Relaxed structures: Fd-3m MgAl2O4(110) on F-43m CdS(110)

1 cell of MgAl2O4(110) on 2 of CdS(110), with [1-10] along [001]; the film is strained by +2.8% and +2.8% in the plane and −1.4% along its normal. The learned potential PET-MAD placed the film on the substrate, for up to three pairs of terminations. DFT then relaxed up to 6 Å on each side of the interface, with the rest of the substrate held and the rest of the film rigid, and the same atoms of each slab alone.

The strained slab of Fd-3m MgAl2O4(110) alone (28 Al, 14 Mg and 56 O atoms), relaxed in r2SCAN+rVV10:
98
Lattice="0 5.862 0 -8.2902 0 0 0 0 33.6" pbc="T T F"
O -2.508 4.662 6.917
O -5.885 3.87 7.105
Al -4.07 3.98 7.23
Mg -0.985 3.947 8.072
Mg -2.988 0.658 8.157
O -4.072 2.467 8.216
O -8.058 2.356 8.309
Al -6.271 2.529 8.379
O -7.989 5.376 8.376
Al -6.238 5.159 8.497
O -4.368 5.211 8.536
O -6.217 0.96 9.368
Al -8.257 0.935 9.514
O -1.865 0.867 9.747
O -5.967 3.755 9.697
Al -4.016 3.791 9.799
O -2.11 3.819 9.797
Mg -5.058 0.865 11.029
O -0.052 2.153 11.068
Al -1.953 2.328 11.062
O -3.897 2.472 11.092
Mg -7.28 3.793 11.143
O -3.905 5.104 11.136
Al -1.94 5.266 11.079
O -0.035 5.448 11.085
O -1.847 0.861 12.339
O -2.09 3.793 12.339
Al -8.186 0.861 12.48
Al -4.04 3.792 12.48
O -6.234 0.862 12.62
O -5.992 3.792 12.62
Mg -3.039 0.863 13.886
O -8.051 2.163 13.885
Al -6.113 2.326 13.885
O -4.175 2.491 13.885
Mg -0.897 3.79 13.885
O -4.172 5.096 13.885
Al -6.114 5.258 13.886
O -8.055 5.419 13.885
O -6.235 0.862 15.151
O -5.992 3.792 15.15
Al -8.185 0.861 15.291
Al -4.041 3.792 15.292
O -1.847 0.86 15.432
O -2.089 3.793 15.432
Mg -5.042 0.859 16.697
O -0.027 2.165 16.697
Al -1.969 2.326 16.697
O -3.91 2.488 16.697
Mg -7.184 3.794 16.698
O -3.905 5.094 16.697
Al -1.968 5.257 16.697
O -0.03 5.422 16.697
O -1.847 0.861 17.962
O -2.09 3.793 17.962
Al -8.186 0.861 18.103
Al -4.04 3.792 18.103
O -6.234 0.862 18.244
O -5.992 3.792 18.244
Mg -3.039 0.863 19.509
O -8.051 2.163 19.508
Al -6.113 2.326 19.509
O -4.175 2.491 19.509
Mg -0.897 3.79 19.509
O -4.172 5.096 19.509
Al -6.114 5.258 19.509
O -8.055 5.419 19.508
O -6.235 0.862 20.774
O -5.992 3.792 20.774
Al -8.185 0.861 20.915
Al -4.041 3.792 20.915
O -1.847 0.86 21.055
O -2.089 3.793 21.055
Mg -5.068 0.86 22.336
O -0.038 2.146 22.308
Al -1.934 2.329 22.32
O -3.898 2.47 22.289
Mg -7.272 3.792 22.271
O -3.897 5.113 22.288
Al -1.933 5.255 22.32
O -0.037 5.44 22.308
O -1.847 0.862 23.626
Al -4.008 3.792 23.604
O -2.109 3.793 23.606
O -5.94 3.79 23.695
Al -8.237 0.862 23.881
O -6.188 0.864 24.013
Mg -3.122 0.859 25.044
O -7.998 2.285 25.039
O -4.252 2.422 25.041
Al -6.222 2.475 24.962
Al -6.221 5.11 24.958
O -4.258 5.164 25.034
O -7.997 5.302 25.038
Mg -0.96 3.795 25.376
Al -4.07 3.796 26.227
O -5.897 3.792 26.298
O -2.444 3.812 26.675
